Relaxed structures from a DFT study of one added water molecule (whole or as two hydroxyls) in amorphous In-Ga-Zn oxide (In:Ga:Zn = 3:1:2)

They can include metastable forms and reference structures, such as a clean host or a free molecule. Learned potentials proposed many of the starting structures, and made any amorphous part.

A periodic cell (Ga12H2In36O97Zn24), relaxed in r2SCAN:
171
Lattice="12.8884 0 0 0 12.8884 0 0 0 12.8884" pbc="T T T"
In 10.536 2.052 0.025
In 9.193 5.127 0.113
In 1.334 5.572 0.06
In 0.508 12.31 0.096
Zn 3.52 1.283 0.176
O 9.798 10.342 0.221
O 9.104 0.324 0.341
O 4.363 2.996 0.455
In 6.5 3.035 0.532
O 10.602 6.991 0.46
O 12.801 9.88 0.499
O 8.623 2.843 0.696
O 4.814 10.44 1.147
O 1.973 1.043 1.243
O 0.481 7.183 1.278
O 7.987 7.57 1.44
Zn 11.245 10.739 1.41
Ga 5.668 12.238 1.434
Zn 6.542 6.059 1.533
O 5.097 7.426 1.505
In 6.451 9.141 1.495
In 0.347 2.4 1.593
O 0.349 4.524 1.578
O 7.361 11.359 1.619
In 1.489 9.008 1.728
O 6.546 1.113 1.922
Ga 8.419 1.365 1.925
O 12.395 12.382 1.902
O 9.773 5.158 2.116
In 11.72 6.056 2.136
O 2.221 10.939 2.148
O 11.167 2.199 2.171
Zn 4.198 3.742 2.336
O 6.101 4.263 2.259
Zn 2.957 0.97 2.946
O 3.13 5.197 2.969
O 4.61 12.451 2.979
O 9.204 0.266 3.206
In 4.01 10.364 3.219
O 10.516 10.851 3.172
Zn 11.115 0.39 3.259
In 8.901 6.921 3.273
O 2.906 8.391 3.311
O 8.279 2.695 3.408
In 8.459 11.099 3.448
O 1.214 2.563 3.487
O 6.036 9.692 3.452
In 0.766 11.684 3.511
In 10.209 3.633 3.642
O 6.7 6.609 3.617
In 4.381 6.744 3.561
O 10.937 7.406 3.623
O 0.199 9.627 3.56
O 4.203 2.287 3.754
In 1.269 4.664 3.783
In 5.809 0.887 4.019
O 11.978 4.827 3.984
In 7.005 4.209 4.215
O 8.729 9.027 4.195
O 2.224 0.035 4.449
In 11.006 9.401 4.54
O 8.893 5.173 4.575
O 12.423 0.148 4.736
O 7.337 12.273 4.807
Zn 8.531 1.274 4.867
O 1.097 6.512 4.885
In 6.776 8.446 4.908
In 1.442 8.675 4.952
O 5.192 4.72 5.102
Zn 11.933 6.43 5.181
O 10.194 2.161 5.268
O 3.709 10.309 5.295
In 0.962 1.769 5.368
Zn 3.867 3.35 5.421
O 6.723 2.056 5.52
O 4.846 7.472 5.516
O 2.058 3.97 5.747
O 12.18 8.335 5.965
O 1.129 10.639 6.139
O 10.745 10.807 6.242
In 2.958 11.978 6.219
Zn 8.857 5.741 6.417
O 7.535 7.204 6.44
Ga 6.631 11.62 6.417
O 5.142 12.793 6.403
O 6.513 9.809 6.547
Zn 4.171 8.955 6.574
O 12.581 2.897 6.73
In 2.12 5.971 6.661
In 12.469 12.029 6.662
In 5.786 5.894 6.758
O 10.716 6.092 6.788
Ga 10.867 2.224 6.943
O 7.413 4.515 6.912
O 2.231 8.12 6.859
O 1.515 0.556 6.981
Ga 5.741 1.581 7.034
O 4.129 2.432 7.28
Zn 10.973 8.118 7.404
Zn 9.636 11.828 7.376
H 10.955 5.679 7.641
O 11.103 0.517 7.671
O 3.902 5.641 7.719
O 7.795 12.211 7.717
In 0.94 9.411 7.911
O 9.747 3.125 8.085
In 7.313 8.485 8.089
Ga 0.507 3.659 8.191
O 0.778 5.49 8.213
Ga 7.947 3.491 8.29
O 3.175 11.786 8.367
O 9.426 8.212 8.491
O 4.557 8.97 8.461
O 6.688 2.127 8.551
Zn 3.749 3.946 8.592
O 12.75 11.136 8.626
In 2.705 0.994 8.704
O 6.305 6.66 8.836
O 12.315 8.375 8.918
O 2.073 3.036 9.037
Zn 4.459 7.177 9.249
Ga 3.741 10.343 9.35
O 9.956 11.568 9.382
O 10.868 5.8 9.542
H 2.259 6.184 9.533
Zn 7.986 11.422 9.544
O 12.261 3.172 9.583
Zn 12.68 6.501 9.561
O 7.306 9.674 9.684
In 11.445 0.284 9.792
O 2.003 9.693 9.783
O 0.85 0.665 9.871
O 8.141 4.281 9.939
In 11.326 10.13 9.928
Ga 9.814 7.218 9.982
O 4.401 1.04 10.056
Ga 5.676 2.374 10.127
In 10.302 3.791 10.078
O 2.855 6.669 10.122
Zn 1.145 11.576 10.225
O 4.932 4.086 10.26
In 6.753 5.747 10.71
O 10.088 1.604 10.773
In 0.767 2.447 10.936
O 4.676 10.669 10.89
Zn 1.983 8.188 11.003
O 10.64 8.553 11.084
Zn 6.089 9.272 11.066
Zn 5.436 12.51 11.062
O 12.158 11.7 11.21
O 8.577 6.795 11.282
O 7.451 12.174 11.281
Zn 8.329 1.052 11.432
O 0.484 6.882 11.376
O 5.342 7.454 11.354
O 6.701 2.036 11.567
Zn 3.752 4.173 11.846
O 2.144 11.849 11.892
O 1.841 3.729 12.026
O 10.704 4.045 12.121
O 7.322 9.627 12.523
O 12.594 1.533 12.588
In 12.149 8.103 12.555
Zn 3.521 10.766 12.639
O 7.053 5.068 12.713
In 9.048 8.404 12.68
O 2.801 8.69 12.729
Ga 4.16 7.387 12.794
O 4.787 12.822 12.835
O 3.372 5.769 12.864
Ga 8.326 11.429 12.857

A periodic cell (Ga12H2In36O97Zn24), relaxed in HSE06:
171
Lattice="12.8884 0 0 0 12.8884 0 0 0 12.8884" pbc="T T T"
In 10.538 2.052 0.045
In 1.317 5.562 0.036
In 9.211 5.136 0.109
In 0.498 12.36 0.089
Zn 3.523 1.296 0.208
O 9.773 10.333 0.215
O 9.1 0.311 0.4
O 10.58 6.989 0.437
O 4.379 3.005 0.463
In 6.511 3.04 0.512
O 12.769 9.845 0.495
O 8.625 2.827 0.713
O 4.802 10.463 1.148
O 1.973 1.077 1.281
O 0.469 7.176 1.258
O 7.979 7.589 1.422
Zn 11.233 10.74 1.385
Ga 5.658 12.235 1.448
Zn 6.541 6.078 1.479
O 5.082 7.417 1.461
In 6.422 9.145 1.481
In 0.35 2.421 1.624
O 0.366 4.528 1.571
O 7.343 11.328 1.649
In 1.448 9.014 1.722
O 12.386 12.38 1.884
O 6.559 1.105 1.957
Ga 8.418 1.384 1.964
O 9.794 5.17 2.1
In 11.732 6.064 2.125
O 2.195 10.934 2.132
O 11.169 2.199 2.183
O 6.114 4.278 2.199
Zn 4.229 3.752 2.37
Zn 2.977 0.958 2.977
O 3.179 5.219 3.024
O 4.599 12.45 2.986
In 8.916 6.961 3.233
In 3.962 10.382 3.218
O 10.501 10.889 3.157
O 9.162 0.324 3.318
Zn 11.097 0.385 3.266
O 2.833 8.414 3.302
O 8.287 2.776 3.421
O 5.849 9.464 3.423
O 1.192 2.594 3.526
In 4.349 6.867 3.496
In 8.47 11.136 3.458
In 0.757 11.7 3.486
In 10.235 3.678 3.639
O 6.722 6.577 3.583
O 10.936 7.445 3.569
O 0.184 9.662 3.57
O 4.232 2.269 3.766
In 1.307 4.683 3.812
In 5.836 0.86 4.021
O 12.001 4.862 3.954
In 7.04 4.351 4.108
O 8.691 9.048 4.152
O 2.204 0.011 4.451
In 10.998 9.425 4.506
O 8.939 5.236 4.553
O 12.421 0.141 4.739
O 7.162 12.101 4.734
Zn 8.553 1.44 4.912
O 1.098 6.519 4.901
In 6.774 8.414 4.901
In 1.395 8.683 4.966
O 5.307 4.615 5.159
Zn 11.93 6.449 5.155
O 10.247 2.25 5.283
O 3.678 10.311 5.293
In 0.953 1.746 5.37
Zn 3.909 3.33 5.445
O 4.831 7.413 5.491
O 6.766 1.887 5.585
O 2.111 4.005 5.754
O 12.143 8.345 5.913
O 1.114 10.631 6.172
O 10.738 10.82 6.205
In 2.942 11.963 6.239
Zn 8.876 5.738 6.414
O 7.529 7.186 6.425
Ga 6.59 11.554 6.409
Zn 4.179 8.929 6.54
O 6.474 9.739 6.547
O 5.108 12.716 6.52
In 2.15 5.985 6.66
In 12.458 12.009 6.656
O 12.623 2.891 6.752
In 5.814 5.854 6.753
O 10.738 6.094 6.787
O 2.208 8.127 6.851
O 1.539 0.563 6.973
Ga 10.906 2.237 6.965
O 7.471 4.519 6.963
Ga 5.757 1.495 7.089
O 4.166 2.398 7.3
Zn 10.988 8.118 7.394
Zn 9.639 11.816 7.376
H 10.974 5.685 7.636
O 11.119 0.515 7.666
O 3.929 5.634 7.711
O 7.786 12.141 7.683
In 0.969 9.43 7.94
O 9.769 3.08 8.126
In 7.32 8.458 8.077
Ga 0.543 3.672 8.201
O 0.817 5.498 8.214
Ga 7.971 3.467 8.316
O 4.503 8.976 8.45
O 3.099 11.779 8.404
O 9.423 8.202 8.468
O 6.713 2.107 8.577
Zn 3.774 3.934 8.585
O 12.738 11.141 8.628
In 2.712 1.001 8.701
O 6.314 6.656 8.831
O 12.323 8.388 8.896
O 2.094 3.027 9.035
Zn 4.461 7.175 9.225
Ga 3.725 10.345 9.357
O 9.965 11.557 9.376
O 10.869 5.812 9.545
H 2.258 6.189 9.525
Zn 12.684 6.503 9.541
Zn 7.992 11.398 9.54
O 12.285 3.228 9.597
O 7.284 9.659 9.655
In 11.438 0.272 9.787
O 1.986 9.704 9.81
O 0.834 0.69 9.87
In 11.346 10.141 9.934
O 4.421 1.025 10.037
O 8.168 4.278 9.954
Ga 9.822 7.236 9.967
Ga 5.685 2.361 10.137
In 10.32 3.8 10.087
O 2.848 6.689 10.101
Zn 1.155 11.605 10.225
O 4.941 4.067 10.266
In 6.783 5.752 10.691
O 10.117 1.585 10.806
In 0.752 2.452 10.939
O 4.663 10.667 10.892
Zn 1.971 8.183 11.006
O 10.648 8.57 11.069
Zn 6.084 9.267 11.052
Zn 5.43 12.501 11.08
O 12.161 11.713 11.211
O 8.575 6.831 11.254
O 5.343 7.442 11.343
O 7.467 12.165 11.287
O 0.471 6.88 11.372
Zn 8.343 1.038 11.466
O 6.719 2.038 11.572
Zn 3.749 4.169 11.853
O 2.131 11.88 11.915
O 1.833 3.731 12.004
O 10.69 4.032 12.125
In 12.129 8.083 12.544
O 7.302 9.627 12.525
O 12.6 1.559 12.615
Zn 3.497 10.756 12.641
O 7.097 5.071 12.685
In 9.03 8.41 12.662
O 2.793 8.691 12.727
O 3.34 5.776 12.844
Ga 4.141 7.381 12.759
Ga 8.306 11.422 12.877
O 4.811 12.856 12.851

A periodic cell (Ga12In36O96Zn24), relaxed in r2SCAN:
168
Lattice="12.8884 0 0 0 12.8884 0 0 0 12.8884" pbc="T T T"
In 10.518 2.064 0.04
In 0.408 12.299 0.046
In 9.182 5.148 0.126
In 1.326 5.578 0.066
Zn 3.504 1.366 0.223
O 9.744 10.37 0.297
O 9.068 0.351 0.351
O 4.355 3.069 0.514
O 10.608 7.005 0.466
O 12.789 9.877 0.472
In 6.491 3.078 0.577
O 8.602 2.868 0.716
O 4.794 10.48 1.177
O 1.959 1.075 1.266
O 0.476 7.2 1.263
O 5.071 7.435 1.429
O 7.976 7.603 1.494
In 6.419 9.163 1.517
Zn 11.244 10.688 1.454
Ga 5.64 12.272 1.458
In 0.346 2.43 1.599
O 0.343 4.551 1.571
Zn 6.534 6.087 1.587
O 7.329 11.38 1.639
In 1.46 9.038 1.754
O 6.512 1.137 1.935
Ga 8.389 1.375 1.937
O 12.38 12.358 1.897
O 9.746 5.201 2.13
O 11.166 2.206 2.168
In 11.703 6.089 2.157
O 2.216 10.951 2.188
O 6.104 4.291 2.326
Zn 4.203 3.78 2.421
O 3.114 5.276 2.926
Zn 2.951 1.004 2.959
O 4.583 12.491 3.001
O 9.196 0.269 3.202
Zn 11.105 0.388 3.217
O 10.505 10.828 3.2
In 8.878 6.947 3.331
In 3.991 10.398 3.266
O 8.258 2.687 3.416
O 2.887 8.415 3.368
O 1.236 2.626 3.504
O 0.146 9.629 3.519
O 6.002 9.698 3.472
In 8.458 11.114 3.463
In 0.749 11.688 3.537
In 10.17 3.65 3.629
O 6.612 6.691 3.629
In 4.382 6.785 3.616
O 10.934 7.421 3.683
O 4.196 2.323 3.804
In 1.269 4.714 3.809
O 11.962 4.797 3.929
In 5.788 0.897 4.066
O 8.704 9.043 4.229
In 6.975 4.173 4.308
O 2.196 0.078 4.444
O 8.822 5.181 4.568
In 10.953 9.412 4.635
O 12.4 0.195 4.708
O 7.325 12.307 4.818
Zn 8.537 1.272 4.872
O 0.982 6.517 4.929
In 1.317 8.64 4.927
In 6.748 8.489 4.958
O 5.165 4.775 5.185
Zn 11.835 6.319 5.22
In 0.923 1.774 5.346
O 10.162 2.215 5.288
O 3.855 10.432 5.355
O 6.716 2.119 5.53
Zn 3.858 3.371 5.473
O 4.824 7.497 5.598
O 2.103 4.104 5.783
O 12.232 8.531 6.103
O 1.124 10.729 6.051
O 10.645 10.973 6.159
In 2.931 12.033 6.223
Zn 8.939 5.741 6.443
O 7.565 7.228 6.45
Ga 6.59 11.663 6.43
O 5.131 12.885 6.389
Zn 4.106 9 6.587
O 6.566 9.853 6.595
In 12.413 12.072 6.628
O 12.589 2.928 6.712
In 2.116 6.046 6.718
O 10.744 6.072 6.745
In 5.806 5.948 6.827
O 2.205 8.179 6.82
O 7.424 4.551 6.929
O 1.518 0.622 6.981
Ga 10.862 2.295 6.951
Ga 5.749 1.645 7.061
O 4.147 2.524 7.331
Zn 9.569 11.945 7.355
Zn 11.05 7.779 7.497
O 11.091 0.575 7.668
O 7.727 12.324 7.726
In 0.793 9.414 7.792
O 3.879 5.833 7.962
O 9.741 3.12 8.136
In 7.444 8.517 8.091
Ga 0.485 3.703 8.183
O 0.778 5.513 8.214
Ga 7.96 3.529 8.31
O 3.167 11.851 8.372
O 4.46 9.002 8.483
O 6.689 2.175 8.582
Zn 3.708 4.024 8.634
O 9.514 8.298 8.599
O 12.683 11.138 8.562
In 2.686 1.044 8.716
O 6.395 6.702 8.859
O 12.318 8.369 8.986
O 2.054 3.076 9.057
Zn 4.539 7.258 9.269
O 9.889 11.617 9.349
Ga 3.692 10.405 9.355
Zn 7.922 11.499 9.534
O 12.255 3.197 9.583
Zn 12.726 6.491 9.563
O 7.25 9.743 9.649
O 1.952 9.709 9.705
In 11.381 0.31 9.785
In 11.213 10.111 9.822
O 0.824 0.68 9.859
O 10.931 5.862 9.852
O 8.151 4.304 9.97
O 4.376 1.098 10.083
Ga 5.666 2.416 10.142
In 10.319 3.844 10.098
Ga 9.821 7.253 10.081
Zn 1.061 11.593 10.168
O 4.934 4.137 10.283
In 6.765 5.746 10.717
O 10.057 1.631 10.794
In 0.742 2.453 10.938
O 4.626 10.725 10.899
Zn 6.058 9.348 11.047
Zn 1.837 8.529 11.143
Zn 5.398 12.566 11.087
O 5.17 7.523 11.192
O 10.614 8.628 11.153
O 12.09 11.693 11.151
O 8.533 6.842 11.34
O 0.664 6.985 11.332
O 7.408 12.206 11.305
Zn 8.295 1.093 11.452
O 6.656 2.066 11.605
Zn 3.739 4.136 11.861
O 2.046 11.788 11.868
O 1.831 3.687 12.084
O 10.697 4.045 12.163
O 3.288 5.888 12.514
In 12.147 8.088 12.522
O 7.273 9.622 12.526
O 12.575 1.53 12.592
O 7.018 5.107 12.739
In 9.033 8.437 12.742
Zn 3.504 10.893 12.694
Ga 4.124 7.462 12.752
O 2.788 8.778 12.782
Ga 8.291 11.46 12.88
O 4.709 12.843 12.865

A periodic cell (Ga12H2In36O97Zn24), relaxed in r2SCAN:
171
Lattice="12.8884 0 0 0 12.8884 0 0 0 12.8884" pbc="T T T"
In 10.504 2.083 0.015
Zn 3.466 1.173 0.114
In 9.173 5.187 0.117
In 1.382 5.574 0.077
O 9.807 10.361 0.236
In 0.583 12.35 0.155
O 9.085 0.355 0.324
O 10.587 6.961 0.369
O 4.367 2.882 0.49
In 6.495 3.036 0.498
O 12.751 9.869 0.489
O 8.603 2.856 0.759
O 4.825 10.459 1.119
O 1.944 1.04 1.237
O 0.523 7.193 1.228
O 7.969 7.574 1.392
Zn 11.23 10.787 1.431
Ga 5.695 12.255 1.435
O 0.26 4.509 1.474
In 6.447 9.142 1.483
In 0.31 2.409 1.57
Zn 6.51 6.046 1.619
O 5.095 7.413 1.597
O 7.38 11.385 1.631
In 1.462 9.056 1.68
Ga 8.418 1.382 1.927
O 12.373 12.412 1.914
O 6.56 1.142 1.98
O 9.808 5.15 2.111
In 11.767 6.044 2.055
O 2.173 11.004 2.089
O 11.136 2.223 2.192
O 6.063 4.234 2.229
Zn 4.201 3.645 2.375
O 2.989 5.089 2.671
Zn 2.896 1.017 2.968
O 4.602 12.445 2.96
O 9.175 0.33 3.224
In 9.018 6.968 3.182
O 2.899 8.498 3.181
In 4.007 10.386 3.172
O 10.538 10.912 3.248
Zn 11.1 0.439 3.33
O 11.015 7.554 3.296
O 6.054 9.702 3.443
O 1.162 2.508 3.458
O 8.278 2.872 3.534
In 8.459 11.093 3.458
In 0.755 11.716 3.516
In 10.256 3.678 3.66
O 7.034 6.4 3.679
In 3.888 6.656 3.685
O 0.258 9.649 3.651
O 4.164 2.269 3.808
In 1.289 4.622 3.81
In 5.77 0.874 4.022
O 12.099 4.914 3.98
In 6.904 4.269 4.222
O 8.744 9.021 4.19
O 2.232 0.016 4.479
In 11.088 9.34 4.461
O 9.555 5.5 4.737
O 1.826 6.554 4.738
O 12.404 0.097 4.795
In 6.77 8.341 4.806
O 7.353 12.252 4.815
Zn 8.481 1.336 4.87
O 5.018 4.777 4.978
In 1.605 8.749 4.991
Zn 11.406 6.31 5.144
O 10.227 2.101 5.213
O 3.558 10.245 5.252
In 0.981 1.78 5.391
O 4.824 7.481 5.412
O 6.668 1.974 5.556
Zn 3.809 3.365 5.59
O 1.927 3.861 5.733
O 11.958 7.991 5.873
O 1.121 10.581 6.249
In 2.972 11.983 6.265
Zn 8.782 5.907 6.433
O 7.391 7.183 6.444
Ga 6.696 11.535 6.404
O 6.472 9.73 6.477
O 10.879 10.534 6.479
O 5.164 12.606 6.465
O 7.372 4.498 6.649
Zn 4.277 8.987 6.551
O 12.515 2.824 6.74
In 5.665 5.866 6.742
In 2.115 5.988 6.727
In 12.556 12.021 6.747
Ga 10.841 2.088 6.909
O 2.261 8.137 6.928
O 1.448 0.524 7.002
Ga 5.644 1.454 7.03
O 3.955 2.099 7.101
H 10.521 4.563 7.2
O 10.596 5.537 7.176
Zn 10.984 8.681 7.383
O 3.862 5.277 7.535
Zn 9.725 11.713 7.473
O 11.075 0.423 7.682
O 7.87 12.058 7.724
O 9.693 3.07 7.98
O 0.571 5.508 8.021
Ga 7.881 3.506 8.099
Ga 0.427 3.687 8.148
In 7.262 8.478 8.074
In 1.092 9.445 8.063
H 10.775 5.759 8.236
O 9.406 8.035 8.29
O 3.101 11.853 8.437
O 6.582 2.211 8.467
O 4.643 9.087 8.453
In 2.712 1.188 8.642
O 12.864 11.201 8.743
O 6.202 6.668 8.815
O 12.325 8.477 8.905
O 2.013 3.218 9.077
Zn 3.247 4.765 9.31
Zn 4.478 7.38 9.416
Ga 3.788 10.429 9.364
Zn 12.792 6.569 9.489
O 10.04 11.55 9.478
O 12.177 3.194 9.554
O 10.904 5.863 9.563
Zn 8.066 11.361 9.59
O 8.115 4.372 9.716
O 7.467 9.573 9.727
In 11.495 0.336 9.832
O 0.861 0.788 9.849
O 2.821 6.612 9.804
Ga 9.805 7.298 9.916
O 2.119 9.693 9.901
In 10.21 3.794 10.033
O 4.38 1.145 10.056
Ga 5.62 2.51 10.073
In 11.493 10.215 10.095
Zn 1.294 11.74 10.219
O 4.941 4.224 10.387
O 10.063 1.623 10.741
In 6.735 5.762 10.688
In 0.725 2.558 10.924
Zn 2.137 8.003 10.948
O 4.759 10.754 10.874
O 10.634 8.594 11.05
Zn 5.462 12.621 11.028
Zn 6.144 9.351 11.065
O 8.559 6.842 11.204
O 0.514 6.87 11.34
O 12.249 11.811 11.294
O 7.47 12.188 11.257
Zn 8.309 1.067 11.387
O 5.369 7.55 11.382
O 6.729 2.137 11.47
O 2.25 11.997 11.912
Zn 3.813 4.135 12.02
O 1.883 3.732 12.051
O 10.598 4.05 12.065
In 12.165 8.069 12.512
O 7.344 9.681 12.536
O 12.563 1.593 12.569
In 9.047 8.423 12.64
Zn 3.543 10.738 12.581
O 7.059 5.088 12.7
O 3.387 5.857 12.734
O 2.832 8.726 12.703
O 4.906 0.001 12.825
Ga 4.21 7.45 12.858
Ga 8.335 11.454 12.862

A periodic cell (Ga12H2In36O97Zn24), relaxed in HSE06:
171
Lattice="12.8884 0 0 0 12.8884 0 0 0 12.8884" pbc="T T T"
In 10.516 2.109 0.031
In 1.349 5.584 0.002
Zn 3.486 1.199 0.138
In 9.204 5.257 0.093
In 0.554 12.411 0.137
O 9.789 10.345 0.226
O 9.12 0.294 0.307
O 10.583 6.982 0.35
O 4.404 2.891 0.493
In 6.537 3.046 0.515
O 12.735 9.855 0.498
O 8.615 2.772 0.812
O 4.819 10.457 1.124
O 0.523 7.198 1.198
O 1.954 1.075 1.259
O 0.244 4.516 1.393
O 7.975 7.586 1.377
Zn 11.219 10.79 1.417
Ga 5.678 12.23 1.438
In 6.428 9.128 1.473
In 0.326 2.441 1.593
Zn 6.516 6.066 1.592
O 5.09 7.415 1.579
O 7.382 11.387 1.627
In 1.448 9.062 1.67
Ga 8.417 1.23 1.852
O 12.374 12.409 1.905
O 6.567 1.114 1.988
In 11.791 6.055 2.037
O 9.83 5.174 2.082
O 2.174 10.988 2.113
O 11.156 2.231 2.193
O 6.064 4.258 2.207
Zn 4.219 3.636 2.384
O 3.014 5.065 2.766
Zn 2.937 0.967 2.979
O 4.599 12.434 2.967
In 9.036 6.997 3.155
O 11.025 7.585 3.245
O 2.867 8.505 3.175
In 3.999 10.376 3.174
O 10.511 10.914 3.234
O 9.148 0.361 3.28
Zn 11.096 0.471 3.345
O 6.008 9.635 3.424
O 1.143 2.539 3.489
In 8.45 11.078 3.46
In 0.751 11.724 3.502
O 8.278 2.989 3.605
In 10.257 3.715 3.627
O 7.06 6.421 3.657
In 3.847 6.696 3.675
O 0.256 9.673 3.676
O 4.206 2.235 3.804
In 1.306 4.626 3.872
O 12.125 4.939 3.936
In 5.812 0.836 4.019
In 6.889 4.338 4.182
O 8.726 9.017 4.173
In 11.09 9.352 4.437
O 2.221 0.005 4.487
O 9.594 5.556 4.71
O 12.412 0.093 4.796
O 1.811 6.574 4.756
In 6.765 8.323 4.799
O 7.242 12.134 4.757
Zn 8.505 1.473 4.869
O 5.063 4.726 5.041
In 1.608 8.777 4.997
Zn 11.414 6.334 5.096
O 10.286 2.146 5.196
O 3.537 10.236 5.25
In 0.986 1.766 5.392
O 4.816 7.449 5.389
O 6.702 1.853 5.598
Zn 3.835 3.303 5.57
O 1.971 3.869 5.759
O 11.906 8.005 5.853
O 1.12 10.593 6.271
In 2.964 11.97 6.277
Zn 8.773 5.884 6.393
O 7.378 7.164 6.434
Ga 6.67 11.487 6.39
Zn 4.281 8.964 6.538
O 6.447 9.682 6.481
O 10.882 10.558 6.46
O 5.146 12.549 6.548
O 7.389 4.486 6.694
In 2.135 6.006 6.728
In 12.557 12.026 6.745
O 12.555 2.815 6.753
In 5.684 5.839 6.755
Ga 10.873 2.108 6.9
O 2.228 8.151 6.926
O 1.466 0.526 6.997
Ga 5.67 1.392 7.071
O 4 2.083 7.119
O 10.566 5.479 7.186
H 10.414 4.514 7.284
Zn 10.963 8.711 7.368
Zn 9.731 11.738 7.462
O 3.876 5.405 7.602
O 11.086 0.441 7.676
O 7.866 12.021 7.684
O 9.715 3.072 7.98
O 0.604 5.52 8.023
Ga 7.892 3.491 8.129
Ga 0.449 3.703 8.148
In 7.269 8.449 8.067
In 1.077 9.46 8.066
H 10.748 5.749 8.179
O 9.397 8.049 8.294
O 6.604 2.189 8.497
O 4.593 9.068 8.452
O 3.069 11.85 8.458
In 2.727 1.192 8.634
O 12.845 11.215 8.742
O 6.231 6.662 8.83
O 12.307 8.502 8.886
O 2.028 3.206 9.057
Zn 3.247 4.756 9.332
Zn 4.475 7.343 9.389
Ga 3.768 10.418 9.361
Zn 12.76 6.579 9.468
O 10.036 11.558 9.466
O 12.199 3.248 9.566
O 10.894 5.875 9.585
Zn 8.056 11.349 9.562
O 8.136 4.355 9.74
O 7.421 9.577 9.695
In 11.489 0.33 9.826
O 0.846 0.804 9.846
O 2.852 6.583 9.914
Ga 9.813 7.314 9.913
O 2.093 9.698 9.895
In 10.23 3.809 10.039
O 4.394 1.143 10.05
Ga 5.637 2.501 10.099
In 11.485 10.231 10.085
Zn 1.291 11.756 10.213
O 4.962 4.215 10.408
In 6.754 5.756 10.69
O 10.092 1.627 10.757
In 0.725 2.562 10.915
Zn 2.122 8.023 10.947
O 4.736 10.742 10.871
O 10.637 8.617 11.04
Zn 5.449 12.604 11.036
Zn 6.125 9.33 11.052
O 8.562 6.863 11.198
O 7.472 12.183 11.241
O 0.488 6.899 11.324
O 12.231 11.822 11.29
Zn 8.327 1.055 11.384
O 5.374 7.524 11.399
O 6.748 2.132 11.496
O 2.211 11.994 11.931
O 1.897 3.765 11.974
Zn 3.83 4.162 12.048
O 10.561 4.049 12.07
In 12.154 8.084 12.507
O 7.324 9.673 12.533
O 12.575 1.625 12.586
In 9.038 8.434 12.627
Zn 3.525 10.739 12.582
O 7.112 5.08 12.697
O 2.829 8.725 12.706
O 3.364 5.845 12.826
Ga 4.192 7.436 12.849
Ga 8.313 11.419 12.838
O 4.89 12.875 12.834
